Relaxed crystal structures

Ir2Pd (P-3m1), relaxed in LDA:
{"group": "P-3m1", "cell": {"a": 2.701, "c": 13.213}, "sites": [["Pd", "2d", "1/3", "2/3", 0.0851], ["Ir", "2c", 0, 0, 0.2531], ["Ir", "2d", "1/3", "2/3", 0.5834]]}

NiIrPt (P-3m1), relaxed in LDA:
{"group": "P-3m1", "cell": {"a": 2.669, "c": 12.687}, "sites": [["Pt", "2d", "1/3", "2/3", 0.0937], ["Ni", "2c", 0, 0, 0.2561], ["Ir", "2d", "1/3", "2/3", 0.5867]]}

Ir2Pt2Cu (R-3m), relaxed in r2SCAN:
{"group": "R-3m", "cell": {"a": 2.726, "c": 66.149}, "sites": [["Cu", "6c", 0, 0, 0.0501], ["Ir", "6c", 0, 0, 0.1499], ["Pt", "6c", 0, 0, 0.2512], ["Pt", "6c", 0, 0, 0.3517], ["Ir", "6c", 0, 0, 0.4503]]}

Ir2Pt2Zn (R-3m), relaxed in LDA:
{"group": "R-3m", "cell": {"a": 2.723, "c": 65.269}, "sites": [["Zn", "6c", 0, 0, 0.0499], ["Ir", "6c", 0, 0, 0.15], ["Pt", "6c", 0, 0, 0.2515], ["Pt", "6c", 0, 0, 0.3517], ["Ir", "6c", 0, 0, 0.4502]]}

LiIr2Pt2 (P-3m1), relaxed in LDA:
{"group": "P-3m1", "cell": {"a": 2.687, "c": 22.073}, "sites": [["Pt", "2d", "1/3", "2/3", 0.0559], ["Li", "2d", "1/3", "2/3", 0.8506], ["Pt", "2d", "1/3", "2/3", 0.2473], ["Ir", "2c", 0, 0, 0.3521], ["Ir", "2d", "1/3", "2/3", 0.5499]]}

Ir5Pt6Cu4 (P-3m1), relaxed in r2SCAN:
{"group": "P-3m1", "cell": {"a": 2.723, "c": 32.799}, "sites": [["Pt", "2d", "1/3", "2/3", 0.037], ["Cu", "2c", 0, 0, 0.1011], ["Pt", "2d", "1/3", "2/3", 0.8341], ["Cu", "2d", "1/3", "2/3", 0.2308], ["Pt", "2c", 0, 0, 0.2953], ["Ir", "2d", "1/3", "2/3", 0.634], ["Ir", "2d", "1/3", "2/3", 0.4323], ["Ir", "1b", 0, 0, 0.5]]}

Ir9Pt12Cu2Zn4 (P-31m), relaxed in LDA:
{"group": "P-31m", "cell": {"a": 4.705, "c": 19.573}, "sites": [["Pt", "6k", 0.3328, 0, 0.0609], ["Cu", "2e", 0, 0, 0.1668], ["Zn", "4h", "1/3", "2/3", 0.1661], ["Pt", "6k", 0.6663, 0, 0.2733], ["Ir", "6k", 0.3337, 0, 0.39], ["Ir", "1b", 0, 0, 0.5], ["Ir", "2d", "1/3", "2/3", 0.5]]}

Ir5Pt6Cu4 (P3m1), relaxed in r2SCAN:
{"group": "P3m1", "cell": {"a": 2.726, "c": 32.715}, "sites": [["Ir", "1a", 0, 0, 0], ["Ir", "1b", "1/3", "2/3", 0.0665], ["Ir", "1c", "2/3", "1/3", 0.1342], ["Ir", "1a", 0, 0, 0.2022], ["Ir", "1b", "1/3", "2/3", 0.2685], ["Pt", "1c", "2/3", "1/3", 0.3383], ["Pt", "1a", 0, 0, 0.4112], ["Cu", "1b", "1/3", "2/3", 0.4755], ["Pt", "1c", "2/3", "1/3", 0.5404], ["Cu", "1a", 0, 0, 0.6052], ["Pt", "1b", "1/3", "2/3", 0.67], ["Cu", "1c", "2/3", "1/3", 0.7348], ["Pt", "1a", 0, 0, 0.7996], ["Cu", "1b", "1/3", "2/3", 0.8646], ["Pt", "1c", "2/3", "1/3", 0.9293]]}
